Relaxed point defects in BiCuOS (P4/nmm)

Each is one defect in a periodic cell, named by the atoms that it adds and removes. Nearby atoms may have rearranged, and its site needn't be the most stable one. Unless it was free, the lattice is the bulk crystal's, which may come from another functional.

Cu in place of one S atom (Bi16Cu17O16S15, charge -1), loosely relaxed in r2SCAN:
64
Lattice="-7.7169 -7.7169 0 7.7169 -7.7169 0 0 -7.7169 8.6238" pbc="T T T"
O -0.937 -14.469 0.031
O 0.986 -12.542 0.026
O -6.731 -8.677 0.025
O -2.964 -8.677 0.035
O -4.837 -6.751 0.003
O -2.963 -4.826 0.031
O -0.947 -10.667 0.063
O -1.027 -6.751 0.1
O -0.947 -2.84 0.06
Bi -2.893 -10.576 1.212
Bi 0.943 -10.555 1.224
Bi 4.821 -10.647 1.212
Bi 4.803 -6.751 1.227
Bi 0.943 -2.95 1.223
Bi 0.994 -14.467 1.299
Bi -2.923 -6.753 1.302
Bi 0.975 -6.756 1.252
S -4.797 -12.55 2.903
S 2.952 -12.571 2.912
S -0.919 -8.69 2.888
S 2.921 -8.67 2.901
S -4.767 -8.646 2.917
S -0.918 -4.811 2.887
S -0.903 -16.344 3.006
S -0.901 -12.592 3.008
Cu 1.042 -16.372 4.308
Cu -1.069 -14.468 4.305
Cu 1.046 -12.57 4.309
Cu 4.85 -12.577 4.294
Cu -6.719 -12.535 4.329
Cu -2.893 -12.514 4.292
Cu -4.862 -10.62 4.301
Cu -1.04 -10.577 4.301
Cu 2.855 -10.601 4.3
Cu 6.678 -10.642 4.302
Cu 0.998 -8.688 4.329
Cu 4.824 -8.71 4.294
Cu -2.866 -8.646 4.294
Cu 2.841 -6.752 4.306
Cu -0.965 -6.749 4.277
Cu 2.789 -14.468 4.501
S 0.937 -18.273 5.707
S 4.912 -14.469 5.745
S 0.937 -10.664 5.707
S -2.938 -10.574 5.722
S 4.779 -10.649 5.722
S 0.964 -6.752 5.725
S -2.955 -14.468 5.775
Cu 0.85 -14.469 5.868
Bi 2.892 -16.359 7.227
Bi -0.88 -16.158 7.175
Bi -0.887 -12.775 7.179
Bi 2.891 -12.586 7.224
Bi -0.959 -20.229 7.394
Bi -4.812 -16.404 7.384
Bi -4.815 -12.532 7.384
Bi -0.96 -8.707 7.393
O 2.879 -18.31 8.605
O 0.968 -16.373 8.574
O 4.839 -16.377 8.599
O 2.898 -14.472 8.582
O 0.965 -12.57 8.574
O 4.84 -12.56 8.598
O 2.879 -10.628 8.605

Cu in place of one S atom (Bi16Cu17O16S15, charge -3), loosely relaxed in r2SCAN:
64
Lattice="-7.7169 -7.7169 0 7.7169 -7.7169 0 0 -7.7169 8.6238" pbc="T T T"
O -0.938 -14.486 0.046
O 0.983 -12.554 0.034
O -6.74 -8.661 0.021
O -4.839 -6.768 0.029
O -0.999 -6.748 0.049
O -2.811 -12.55 0.088
O -0.95 -10.689 0.099
O -4.851 -10.532 0.108
O -2.967 -8.675 0.072
O -2.988 -4.837 0.061
O 0.94 -4.792 0.074
O -0.939 -2.802 0.086
Bi -2.924 -10.584 1.223
Bi 4.848 -10.623 1.209
Bi 0.941 -10.533 1.192
Bi 0.966 -6.752 1.218
Bi 4.775 -6.721 1.209
Bi 0.987 -14.482 1.32
Bi -2.877 -6.76 1.263
Bi 0.972 -2.911 1.287
S -0.961 -16.43 2.852
S -4.79 -12.577 2.913
S 2.953 -12.579 2.906
S -0.912 -8.708 2.922
S 2.907 -8.684 2.887
S -0.941 -4.851 2.901
S -4.835 -8.653 2.964
S -0.895 -12.648 3.079
Cu 1.066 -12.46 4.234
Cu -2.872 -16.386 4.3
Cu -0.994 -14.605 4.3
Cu 4.858 -12.564 4.309
Cu -2.894 -12.51 4.315
Cu -4.897 -10.589 4.306
Cu -1.028 -10.6 4.31
Cu 2.878 -10.579 4.306
Cu 6.727 -10.593 4.304
Cu 1.007 -8.656 4.314
Cu -2.889 -8.617 4.297
Cu -0.925 -6.751 4.314
Cu 2.847 -6.771 4.315
Cu 0.99 -4.869 4.291
Cu 0.955 -16.308 4.486
Cu 2.8 -14.435 4.463
S 0.928 -18.419 5.703
S 4.916 -14.478 5.748
S -2.958 -10.568 5.702
S 0.956 -10.6 5.729
S 4.81 -10.608 5.663
S -2.953 -14.471 5.752
S 0.978 -6.777 5.752
Cu 0.876 -14.371 5.886
Bi -0.803 -16.152 6.947
Bi 2.64 -12.742 6.972
Bi 2.889 -16.361 7.195
Bi -0.771 -12.741 7.159
Bi -1.012 -20.213 7.433
Bi -4.771 -16.458 7.427
Bi -4.806 -12.555 7.399
Bi -0.954 -8.691 7.405
O 0.977 -16.381 8.511
O 2.869 -18.317 8.575
O 4.828 -16.387 8.586
O 2.883 -14.488 8.56

Cu in place of one S atom (Bi16Cu17O16S15, charge -2, atomic moments summing to 0.8 μB), loosely relaxed in r2SCAN:
64
Lattice="-7.7169 -7.7169 0 7.7169 -7.7169 0 0 -7.7169 8.6238" pbc="T T T"
O -0.941 -14.48 0.04
O 0.982 -12.545 0.031
O -6.744 -8.668 0.027
O -4.838 -6.76 0.025
O -2.963 -4.834 0.032
O -2.833 -12.55 0.053
O -0.957 -10.684 0.101
O -4.847 -10.555 0.072
O -2.974 -8.674 0.073
O -1.011 -6.746 0.058
O -0.944 -2.834 0.058
Bi -2.919 -10.595 1.214
Bi 4.835 -10.645 1.211
Bi 0.934 -10.549 1.204
Bi 0.971 -6.747 1.218
Bi 4.787 -6.719 1.202
Bi 0.972 -2.936 1.242
Bi 0.983 -14.47 1.3
Bi -2.897 -6.769 1.275
S -0.93 -16.401 2.92
S -4.795 -12.563 2.91
S 2.957 -12.555 2.895
S -0.913 -8.693 2.913
S 2.913 -8.673 2.887
S -0.928 -4.836 2.89
S -4.828 -8.623 2.98
S -0.879 -12.628 3.067
Cu -1.038 -14.565 4.314
Cu -6.723 -12.568 4.314
Cu 4.852 -12.569 4.295
Cu -2.89 -12.515 4.299
Cu 1.077 -12.499 4.293
Cu -4.873 -10.607 4.297
Cu -1.02 -10.591 4.305
Cu 2.872 -10.579 4.301
Cu 6.718 -10.636 4.306
Cu 1.005 -8.66 4.318
Cu 4.835 -8.699 4.295
Cu -2.875 -8.637 4.288
Cu 2.849 -6.766 4.308
Cu -0.934 -6.74 4.302
Cu 0.955 -16.347 4.417
Cu 2.799 -14.442 4.475
S 0.942 -18.356 5.711
S 4.915 -14.467 5.746
S -2.938 -10.574 5.708
S 0.954 -10.605 5.727
S 4.8 -10.627 5.681
S 0.975 -6.758 5.743
S -2.954 -14.466 5.76
Cu 0.863 -14.392 5.873
Bi -0.814 -16.137 7.028
Bi 2.707 -12.73 7.004
Bi 2.896 -16.38 7.243
Bi -0.85 -12.72 7.194
Bi -1 -20.214 7.432
Bi -4.787 -16.447 7.421
Bi -4.823 -12.558 7.4
Bi -0.948 -8.689 7.402
O 0.974 -16.381 8.546
O 2.881 -18.314 8.593
O 4.832 -16.389 8.589
O 2.889 -14.485 8.561
O 0.947 -12.538 8.623

Cu in place of one S atom (Bi16Cu17O16S15, charge -4, atomic moments summing to 0.8 μB), loosely relaxed in r2SCAN:
64
Lattice="-7.7169 -7.7169 0 7.7169 -7.7169 0 0 -7.7169 8.6238" pbc="T T T"
O -0.928 -14.477 0.037
O 0.972 -12.559 0.017
O 2.866 -10.653 0.022
O -6.745 -8.662 0.012
O 4.873 -8.653 0.027
O -4.837 -6.758 0.018
O -0.998 -6.751 0.038
O 2.901 -6.755 0.034
O -2.814 -12.564 0.083
O -0.947 -10.687 0.089
O -4.849 -10.54 0.087
O -2.964 -8.673 0.058
O -2.97 -4.835 0.052
O 0.951 -4.796 0.058
O -0.944 -2.812 0.084
Bi -2.91 -10.599 1.214
Bi 0.964 -10.556 1.215
Bi 4.818 -10.606 1.191
Bi -2.873 -6.75 1.239
Bi 0.97 -6.754 1.235
Bi 4.792 -6.746 1.235
Bi 0.982 -14.477 1.306
Bi 0.965 -2.917 1.264
S -0.929 -16.407 2.887
S -4.796 -12.555 2.926
S 2.924 -12.576 2.914
S -4.817 -8.667 2.93
S -0.936 -8.686 2.925
S 2.916 -8.693 2.917
S -0.947 -4.837 2.919
S -0.914 -12.582 2.965
Cu -0.982 -18.302 4.315
Cu -2.829 -16.376 4.303
Cu -0.903 -14.502 4.339
Cu -2.847 -12.554 4.312
Cu 1.003 -12.576 4.305
Cu 4.837 -12.582 4.306
Cu -4.909 -10.577 4.316
Cu -1.008 -10.604 4.312
Cu 2.846 -10.631 4.309
Cu 0.997 -8.655 4.308
Cu -2.897 -8.626 4.303
Cu 2.837 -6.763 4.316
Cu -0.936 -6.748 4.315
Cu 0.989 -4.863 4.297
Cu 0.959 -16.297 4.409
Cu 2.781 -14.453 4.372
S 0.924 -18.407 5.722
S -2.953 -14.48 5.729
S -2.943 -10.6 5.669
S 0.941 -10.587 5.719
S 4.802 -10.614 5.656
S 0.962 -6.769 5.746
S 4.895 -14.477 5.758
Cu 0.947 -14.441 5.966
Bi -0.777 -16.168 6.995
Bi 2.723 -16.189 7.04
Bi 2.667 -12.759 7.014
Bi -0.746 -12.763 7.084
Bi -1.01 -20.216 7.433
Bi -4.78 -16.45 7.424
Bi -4.788 -12.507 7.411
Bi -0.993 -8.709 7.419
O 0.963 -16.401 8.594

Cu in place of one Bi atom (Bi15Cu17O16S16, charge -2), loosely relaxed in r2SCAN:
64
Lattice="-7.7169 -7.7169 0 7.7169 -7.7169 0 0 -7.7169 8.6238" pbc="T T T"
O -2.891 -12.534 0.013
O -4.813 -10.61 0.032
O -0.973 -10.605 0.035
O 2.904 -10.608 0.032
O -2.898 -8.686 0.014
O 0.963 -8.683 0.013
O 4.826 -8.685 0.014
O -0.966 -6.752 0.034
O 2.901 -6.752 0.036
O -2.899 -4.816 0.014
O 0.964 -4.818 0.014
O -0.974 -2.894 0.035
Cu 0.961 -14.468 0.725
Bi 0.962 -10.701 1.298
Bi -2.893 -10.609 1.305
Bi 4.823 -10.611 1.307
Bi -2.996 -6.75 1.302
Bi 0.968 -6.75 1.292
Bi 4.922 -6.749 1.298
Bi 0.964 -2.803 1.3
S -0.961 -16.414 2.872
S -4.803 -12.541 2.932
S -0.961 -12.524 2.87
S 2.925 -12.543 2.872
S -4.791 -8.678 2.873
S -0.943 -8.685 2.917
S 2.914 -8.682 2.931
S -0.944 -4.819 2.917
Cu 0.992 -16.348 4.236
Cu -0.93 -14.467 4.245
Cu 0.989 -12.59 4.235
Cu -2.856 -16.418 4.306
Cu 2.853 -14.467 4.291
Cu -6.724 -12.51 4.318
Cu -2.857 -12.519 4.306
Cu 4.833 -12.51 4.303
Cu -4.839 -10.572 4.319
Cu -1.006 -10.628 4.31
Cu 2.877 -10.649 4.318
Cu 6.712 -10.591 4.312
Cu -2.882 -8.71 4.304
Cu 0.993 -8.711 4.317
Cu -1.022 -6.751 4.304
Cu -4.822 -14.468 4.369
S 0.947 -18.277 5.71
S -2.844 -14.468 5.709
S 0.957 -14.469 5.738
S 4.778 -14.468 5.716
S 0.948 -10.662 5.709
S 0.936 -6.753 5.728
S -2.909 -10.611 5.767
S 4.807 -10.61 5.766
Bi -0.952 -20.272 7.375
Bi -4.843 -16.381 7.375
Bi -0.969 -16.391 7.385
Bi 2.89 -16.391 7.384
Bi -4.845 -12.553 7.376
Bi -0.967 -12.544 7.387
Bi 2.89 -12.543 7.388
Bi -0.953 -8.661 7.372
O 0.963 -20.21 8.588
O -4.799 -14.468 8.614
O 6.727 -14.468 8.611
O 0.963 -8.726 8.587

Cu in place of one Bi atom (Bi15Cu17O16S16, charge -1, atomic moments summing to 1 μB), loosely relaxed in r2SCAN:
64
Lattice="-7.7169 -7.7169 0 7.7169 -7.7169 0 0 -7.7169 8.6238" pbc="T T T"
O -2.887 -12.539 0.017
O -4.826 -10.605 0.035
O -0.965 -10.613 0.034
O 2.891 -10.615 0.034
O -2.903 -8.678 0.019
O 0.963 -8.687 0.044
O 4.829 -8.68 0.016
O -2.903 -4.824 0.02
O 0.964 -4.817 0.045
O -0.964 -2.89 0.035
O -0.973 -6.751 0.063
O 2.905 -6.75 0.059
Cu 0.967 -14.47 0.366
Bi 0.964 -10.711 1.308
Bi -2.892 -10.61 1.318
Bi 4.827 -10.608 1.316
Bi -3.002 -6.751 1.308
Bi 0.968 -6.754 1.321
Bi 4.935 -6.752 1.306
Bi 0.963 -2.79 1.309
S -0.959 -16.414 2.884
S -4.793 -12.534 2.924
S -0.959 -12.521 2.882
S 2.93 -12.537 2.894
S -4.787 -8.682 2.894
S -0.942 -8.687 2.915
S 2.925 -8.686 2.924
S -0.941 -4.815 2.915
Cu 0.992 -16.355 4.246
Cu 0.992 -12.581 4.247
Cu -2.849 -16.407 4.302
Cu -0.949 -14.465 4.273
Cu 2.842 -14.467 4.311
Cu -6.717 -12.516 4.318
Cu -2.85 -12.529 4.302
Cu 4.844 -12.516 4.306
Cu -4.85 -10.583 4.322
Cu -1.015 -10.624 4.317
Cu 2.867 -10.635 4.323
Cu 6.702 -10.593 4.319
Cu -2.873 -8.704 4.306
Cu 1 -8.705 4.318
Cu -1.012 -6.75 4.324
Cu -4.822 -14.468 4.366
S 0.942 -18.29 5.729
S -2.856 -14.469 5.733
S 4.789 -14.469 5.731
S 0.941 -10.648 5.729
S 0.946 -6.752 5.725
S 0.953 -14.469 5.752
S -2.912 -10.611 5.781
S 4.805 -10.609 5.781
Bi -0.999 -20.224 7.333
Bi -4.801 -16.43 7.341
Bi -4.8 -12.506 7.341
Bi -0.999 -8.713 7.336
Bi -0.96 -16.38 7.406
Bi 2.874 -16.386 7.405
Bi -0.962 -12.553 7.407
Bi 2.875 -12.548 7.403
O 0.962 -20.268 8.579
O -4.839 -14.469 8.592
O 6.768 -14.468 8.584
O 0.962 -8.67 8.579

Bi in place of one O atom (Bi17Cu16O15S16, charge +1), loosely relaxed in r2SCAN:
64
Lattice="-7.7169 -7.7169 0 7.7169 -7.7169 0 0 -7.7169 8.6238" pbc="T T T"
O -0.904 -6.753 0.156
Bi -4.321 -6.754 0.784
Bi 4.769 -6.758 1.144
Bi 0.965 -10.683 1.218
Bi -2.956 -10.593 1.178
Bi 4.768 -10.622 1.166
Bi 1.163 -6.755 1.224
Bi 0.964 -2.812 1.213
Bi 0.501 -14.474 1.4
Bi -1.915 -6.759 2.349
S -4.781 -12.551 2.804
S 2.935 -8.674 2.802
S -1.011 -16.401 2.879
S -1.01 -12.537 2.879
S 2.922 -12.436 2.909
S -4.801 -8.799 2.916
S -0.823 -9.132 2.97
S -0.822 -4.375 2.974
Cu 2.722 -14.473 4.143
Cu 0.929 -16.349 4.238
Cu 0.933 -12.592 4.228
Cu 1.013 -8.604 4.246
Cu 2.97 -6.753 4.181
Cu 1.022 -4.892 4.249
Cu -1.032 -14.468 4.312
Cu -2.933 -12.577 4.264
Cu 4.863 -12.396 4.309
Cu -4.865 -10.696 4.264
Cu 2.846 -10.531 4.251
Cu -2.856 -8.831 4.307
Cu 4.781 -8.644 4.264
Cu -1.035 -18.09 4.516
Cu -1.032 -10.843 4.518
Cu -0.904 -6.672 4.957
S 4.699 -14.477 5.531
S 0.981 -18.28 5.697
S -2.901 -14.47 5.731
S 0.941 -14.469 5.701
S 0.989 -10.662 5.692
S 1.139 -6.758 5.676
S -2.951 -10.679 5.762
S 4.76 -10.545 5.759
Bi -4.861 -16.511 7.103
Bi -4.851 -12.449 7.107
Bi -0.993 -20.184 7.314
Bi 2.818 -16.45 7.257
Bi 2.815 -12.502 7.255
Bi -0.991 -8.74 7.307
Bi -1.037 -16.305 7.447
Bi -1.033 -12.628 7.441
O 6.575 -14.466 8.397
O 2.829 -18.347 8.52
O -2.975 -16.463 8.54
O 4.785 -16.442 8.531
O 2.903 -14.471 8.504
O -2.958 -12.468 8.542
O 4.78 -12.496 8.538
O 2.829 -10.599 8.517
O 0.909 -20.339 8.57
O -0.96 -18.303 8.604
O 0.997 -16.399 8.618
O 0.996 -12.541 8.621
O -0.95 -10.627 8.594
O 0.913 -8.596 8.565

Bi in place of one O atom (Bi17Cu16O15S16, charge +3), loosely relaxed in r2SCAN:
64
Lattice="-7.7169 -7.7169 0 7.7169 -7.7169 0 0 -7.7169 8.6238" pbc="T T T"
O 6.704 -6.752 0.019
O 2.853 -6.753 0.054
Bi -3.482 -6.751 0.342
Bi -2.92 -10.613 1.191
Bi 0.951 -10.619 1.234
Bi 4.8 -10.611 1.19
Bi 0.895 -6.75 1.221
Bi 0.949 -2.887 1.233
Bi 0.762 -14.469 1.322
Bi 4.768 -6.752 1.28
S -0.903 -16.406 2.826
S 2.916 -12.558 2.819
S -4.766 -12.536 2.793
S -0.903 -12.533 2.826
S -0.72 -8.901 2.82
S -4.803 -8.666 2.819
S 2.952 -8.686 2.792
S -0.724 -4.607 2.821
Bi -2.27 -6.757 2.969
Cu -5.021 -10.685 4.128
Cu 2.7 -10.536 4.128
Cu 0.953 -16.407 4.23
Cu 2.65 -14.467 4.204
Cu -2.871 -12.544 4.21
Cu 0.952 -12.528 4.229
Cu 4.848 -8.673 4.208
Cu 2.982 -6.751 4.157
Cu -0.979 -14.467 4.251
Cu -1.06 -10.638 4.295
Cu 6.655 -10.583 4.292
Cu 0.983 -8.564 4.29
Cu 0.98 -4.936 4.293
Cu 4.306 -12.47 4.615
Cu -3.418 -8.752 4.616
Cu -0.86 -6.73 5.3
S 0.967 -18.307 5.694
S -2.861 -14.469 5.659
S 0.933 -14.47 5.714
S -2.9 -10.648 5.671
S 0.968 -10.631 5.692
S 4.818 -10.573 5.671
S 1.244 -6.753 5.723
S 4.701 -14.469 5.867
Bi -4.916 -16.699 7.062
Bi -4.915 -12.24 7.062
Bi -0.967 -16.379 7.274
Bi -0.967 -12.56 7.273
Bi -0.975 -20.213 7.413
Bi 2.823 -16.346 7.376
Bi 2.823 -12.593 7.376
Bi -0.974 -8.722 7.408
O -2.924 -16.57 8.391
O -2.922 -12.369 8.39
O -1.113 -14.47 8.484
O 1.01 -20.333 8.552
O -0.937 -18.328 8.614
O 2.85 -18.279 8.553
O 0.916 -16.357 8.587
O 4.803 -16.402 8.604
O -6.708 -16.323 8.552
O 0.915 -12.582 8.586
O 4.802 -12.536 8.605
O 2.848 -10.659 8.554
O -0.937 -10.608 8.61

Bi in place of one O atom (Bi17Cu16O15S16, charge +5), loosely relaxed in r2SCAN:
64
Lattice="-7.7169 -7.7169 0 7.7169 -7.7169 0 0 -7.7169 8.6238" pbc="T T T"
O 0.947 -12.717 0.033
O -0.934 -10.657 0.018
O 0.964 -8.681 0.031
O 4.763 -8.679 0.044
O -6.772 -8.505 0.034
O -0.922 -6.752 -0.001
O 2.855 -6.752 0.035
O 0.964 -4.822 0.03
O 4.763 -4.825 0.044
O -0.935 -2.848 0.017
O -1.061 -14.47 0.208
Bi 1.046 -10.682 1.205
Bi 4.812 -10.662 1.215
Bi -2.905 -10.559 1.216
Bi 1.043 -2.822 1.207
Bi -2.733 -6.753 1.296
Bi 0.957 -6.751 1.334
Bi 4.692 -6.752 1.347
Bi 0.495 -14.468 2.036
S 2.862 -12.596 2.808
S -4.855 -8.626 2.807
S -4.872 -12.52 2.896
S 2.845 -8.702 2.896
S -0.992 -8.592 2.916
S -0.993 -4.912 2.916
S -1.037 -16.486 2.985
S -1.037 -12.451 2.987
Cu 4.743 -12.703 4.191
Cu 2.912 -10.703 4.15
Cu -4.805 -10.519 4.151
Cu -2.974 -8.52 4.19
Cu 1.016 -16.433 4.331
Cu 2.816 -14.469 4.3
Cu -2.942 -12.564 4.287
Cu 1.015 -12.505 4.331
Cu 6.873 -10.724 4.254
Cu -0.843 -10.496 4.255
Cu 4.775 -8.659 4.286
Cu 0.977 -8.63 4.322
Cu 2.848 -6.752 4.297
Cu 0.977 -4.874 4.322
Cu -1.062 -6.752 4.37
Cu -1.074 -14.471 4.521
S 4.92 -10.759 5.567
S -2.798 -10.464 5.569
S 0.983 -18.328 5.701
S 0.941 -14.469 5.719
S 0.983 -10.61 5.7
S 0.886 -6.752 5.723
S -3.006 -14.47 5.757
S 4.772 -14.47 5.789
Bi -4.502 -16.98 6.812
Bi -4.5 -11.958 6.814
Bi -0.904 -16.42 7.394
Bi 2.871 -16.296 7.369
Bi 2.871 -12.641 7.368
Bi -0.905 -12.519 7.394
Bi -1.01 -20.336 7.49
Bi -1.012 -8.604 7.488
Bi -5.538 -14.47 8.105
O 2.895 -18.298 8.55
O -2.887 -16.415 8.527
O -2.887 -12.524 8.528
O 2.894 -10.639 8.551

Bi in place of one O atom (Bi17Cu16O15S16, charge -1), loosely relaxed in r2SCAN:
64
Lattice="-7.7169 -7.7169 0 7.7169 -7.7169 0 0 -7.7169 8.6238" pbc="T T T"
O 0.742 -12.601 0.036
O 1.027 -4.824 0.001
O -0.9 -6.732 0.072
Bi -4.643 -6.664 0.527
Bi 0.952 -10.7 1.229
Bi -2.9 -10.586 1.197
Bi 4.796 -10.649 1.15
Bi 1.104 -6.751 1.229
Bi 4.747 -6.768 1.18
Bi 0.96 -2.82 1.241
Bi 0.395 -14.483 1.432
Bi -2.222 -6.798 1.99
S 2.94 -8.642 2.846
S -4.785 -12.574 2.859
S -4.808 -8.784 2.938
S -0.814 -4.64 2.948
S -1.051 -16.472 2.966
S -1.047 -12.521 2.973
S 2.903 -12.387 2.979
S -0.773 -8.932 2.972
Cu 0.942 -16.371 4.245
Cu 2.831 -14.457 4.182
Cu -2.843 -8.71 4.239
Cu -4.771 -14.468 4.316
Cu 0.941 -12.573 4.255
Cu -2.959 -12.519 4.336
Cu 4.87 -12.501 4.26
Cu -4.9 -10.639 4.285
Cu 2.865 -10.533 4.326
Cu 4.757 -8.69 4.331
Cu 1.087 -8.598 4.314
Cu 1.059 -4.918 4.299
Cu -1.008 -18.284 4.433
Cu -1.043 -14.497 4.361
Cu -0.984 -10.716 4.455
Cu -0.864 -6.773 4.524
S 4.797 -14.466 5.577
S 0.936 -18.321 5.714
S 0.983 -14.479 5.683
S -2.91 -10.554 5.696
S 0.962 -10.621 5.734
S 4.812 -10.622 5.742
S -2.901 -14.471 5.777
S 1.007 -6.756 5.779
Bi -4.753 -12.406 7.104
Bi -4.789 -16.461 7.23
Bi -0.994 -20.224 7.305
Bi 2.831 -16.448 7.266
Bi 2.859 -12.459 7.275
Bi -0.983 -8.738 7.287
Bi -0.972 -16.374 7.383
Bi -0.933 -12.562 7.357
O 6.52 -14.491 8.385
O -2.821 -12.328 8.389
O -2.808 -16.538 8.533
O 2.915 -14.469 8.521
O -0.924 -18.308 8.594
O 2.818 -18.344 8.558
O 4.766 -16.467 8.566
O 1.004 -16.384 8.619
O 4.779 -12.486 8.583
O -0.91 -10.632 8.603
O 2.853 -10.588 8.603
O 0.797 -8.65 8.621

Bi in place of one O atom (Bi17Cu16O15S16, charge -3), loosely relaxed in r2SCAN:
64
Lattice="-7.7169 -7.7169 0 7.7169 -7.7169 0 0 -7.7169 8.6238" pbc="T T T"
O 0.975 -8.768 0.01
O 0.975 -4.734 0.01
Bi -4.317 -6.738 0.831
Bi 0.971 -6.751 1.136
Bi 4.669 -6.755 1.133
Bi 0.995 -10.721 1.229
Bi 4.85 -10.657 1.16
Bi -2.866 -10.566 1.17
Bi 0.99 -2.787 1.233
Bi 0.533 -14.471 1.408
Bi -1.803 -6.759 2.392
S -4.83 -12.554 2.814
S 2.892 -8.674 2.811
S -1.074 -16.358 2.904
S -1.071 -12.59 2.91
S -0.81 -9.241 2.921
S -0.831 -4.278 2.93
S -4.811 -8.879 3.045
S 2.916 -12.338 3.059
Cu 0.921 -16.43 4.245
Cu 2.807 -14.469 4.161
Cu 0.927 -12.513 4.244
Cu 0.974 -8.553 4.215
Cu 2.896 -6.753 4.18
Cu 0.961 -4.948 4.223
Cu -1.059 -14.477 4.34
Cu -2.99 -12.534 4.303
Cu 4.929 -12.497 4.293
Cu -4.959 -10.77 4.339
Cu -2.8 -8.708 4.267
Cu 4.727 -8.682 4.301
Cu 2.774 -10.451 4.357
Cu -1.054 -18.1 4.515
Cu -1.049 -10.838 4.514
Cu -1.108 -6.753 4.961
S 0.952 -14.471 5.582
S 0.98 -6.754 5.644
S 0.909 -18.378 5.733
S -2.961 -14.468 5.701
S -2.978 -10.573 5.714
S 0.913 -10.557 5.734
S 4.744 -10.628 5.737
S 4.547 -14.46 5.79
Bi 2.859 -16.481 7.25
Bi -0.97 -20.22 7.318
Bi -4.751 -16.369 7.308
Bi -0.896 -16.404 7.27
Bi -4.747 -12.564 7.289
Bi -0.885 -12.536 7.26
Bi 2.866 -12.455 7.254
Bi -0.97 -8.718 7.313
O -0.701 -14.467 8.245
O -2.715 -16.603 8.422
O 2.892 -14.468 8.401
O -2.716 -12.323 8.392
O 4.735 -16.465 8.547
O 6.516 -14.47 8.472
O 0.858 -20.419 8.578
O -0.892 -18.42 8.618
O 2.862 -18.403 8.565
O -4.855 -18.249 8.581
O -6.858 -16.243 8.581
O 4.738 -12.474 8.553
O -0.893 -10.52 8.614

Bi in place of one O atom (Bi17Cu16O15S16, charge +2, atomic moments summing to 0.8 μB), loosely relaxed in r2SCAN:
64
Lattice="-7.7169 -7.7169 0 7.7169 -7.7169 0 0 -7.7169 8.6238" pbc="T T T"
O -0.959 -10.604 0.004
O 2.887 -6.755 0.049
O -0.959 -2.901 0.005
Bi -3.78 -6.754 0.12
Bi -2.927 -10.621 1.188
Bi 0.926 -10.594 1.245
Bi 4.789 -10.603 1.188
Bi 0.887 -6.755 1.237
Bi 0.928 -2.909 1.242
Bi 0.927 -14.47 1.259
Bi 4.83 -6.754 1.298
Bi -2.542 -6.775 2.744
S -0.928 -16.433 2.846
S -4.767 -12.571 2.839
S -0.928 -12.512 2.843
S 2.938 -8.651 2.845
S 2.89 -12.511 2.875
S -0.735 -8.782 2.901
S -4.831 -8.715 2.877
S -0.729 -4.752 2.934
Cu 2.58 -14.468 4.141
Cu -0.954 -14.47 4.232
Cu -2.878 -12.545 4.233
Cu 0.915 -12.517 4.247
Cu -4.924 -10.664 4.181
Cu -1.108 -10.62 4.241
Cu 6.609 -10.602 4.239
Cu 2.77 -10.546 4.175
Cu 4.835 -8.68 4.233
Cu 0.914 -16.419 4.252
Cu -4.747 -14.471 4.311
Cu -6.613 -12.608 4.334
Cu 1.045 -8.57 4.333
Cu 4.384 -12.527 4.632
Cu -3.33 -8.695 4.643
Cu -0.7 -6.649 4.692
S -2.794 -14.471 5.65
S 0.929 -18.3 5.676
S 0.957 -14.47 5.731
S -2.902 -10.636 5.691
S 0.926 -10.639 5.673
S 4.813 -10.592 5.689
S 4.937 -14.47 5.8
S 1.16 -6.754 5.861
Bi -4.954 -12.17 7.032
Bi 2.763 -9.061 7.027
Bi -1.003 -16.355 7.335
Bi -1.002 -12.586 7.337
Bi -0.972 -20.246 7.389
Bi 2.836 -16.32 7.383
Bi 2.834 -12.623 7.382
Bi -0.969 -8.689 7.385
O -2.971 -16.594 8.41
O -2.966 -12.349 8.417
O 0.986 -20.251 8.564
O 2.839 -18.239 8.584
O 0.934 -16.376 8.593
O 4.823 -16.394 8.611
O -0.98 -14.472 8.558
O 6.754 -14.47 8.609
O 0.932 -12.567 8.597
O 4.82 -12.548 8.613
O 2.835 -10.703 8.583
O 0.986 -8.693 8.567

Bi in place of one S atom (Bi17Cu16O16S15, charge -1), loosely relaxed in r2SCAN:
64
Lattice="-7.7169 -7.7169 0 7.7169 -7.7169 0 0 -7.7169 8.6238" pbc="T T T"
O -2.874 -12.56 0.01
O 0.971 -12.556 0.04
O -4.834 -10.599 0.031
O -0.949 -10.636 0.034
O 2.881 -10.622 0.031
O -6.748 -8.663 0.041
O -2.906 -8.675 0.016
O 0.956 -8.694 0.01
O 4.841 -8.661 0.009
O -0.98 -6.752 0.023
O 2.896 -6.752 0.024
O -2.907 -4.827 0.018
O 0.954 -4.813 0.009
O -0.949 -2.868 0.035
O -0.942 -14.469 0.061
O -4.83 -6.752 0.058
Bi 0.971 -14.471 1.322
Bi -2.904 -10.621 1.278
Bi 0.971 -10.576 1.274
Bi 4.817 -10.602 1.281
Bi -2.86 -6.752 1.27
Bi 0.957 -6.754 1.255
Bi 4.787 -6.751 1.272
Bi 0.976 -2.93 1.268
S -1.001 -16.465 2.877
S -4.817 -12.548 2.888
S -1.002 -12.47 2.878
S 2.99 -12.481 2.872
S -4.728 -8.738 2.872
S -0.93 -8.666 2.904
S 2.903 -8.671 2.888
S -0.929 -4.835 2.905
Cu -1.264 -14.467 4.042
Cu 0.996 -16.624 4.066
Cu 3.059 -14.467 4.11
Cu 0.996 -12.32 4.066
Cu -6.718 -12.569 4.317
Cu -2.912 -12.513 4.328
Cu 4.888 -12.549 4.327
Cu 2.872 -10.577 4.349
Cu -2.83 -8.672 4.327
Cu 0.999 -8.654 4.315
Cu 4.809 -8.708 4.329
Cu 2.848 -6.752 4.337
Cu -4.843 -10.645 4.35
Cu -0.985 -10.577 4.363
Cu 6.733 -10.643 4.363
Cu -0.957 -6.752 4.356
S -2.958 -14.469 5.747
Bi 0.927 -14.472 5.69
S -2.903 -10.604 5.741
S 4.814 -10.616 5.741
S 0.962 -18.386 5.76
S 4.856 -14.469 5.766
S 0.96 -10.551 5.759
S 0.966 -6.752 5.78
Bi -0.968 -16.392 7.318
Bi 2.851 -16.362 7.293
Bi 2.85 -12.574 7.296
Bi -0.969 -12.547 7.318
Bi -0.963 -20.274 7.397
Bi -4.838 -16.397 7.397
Bi -4.836 -12.545 7.394
Bi -0.961 -8.665 7.397
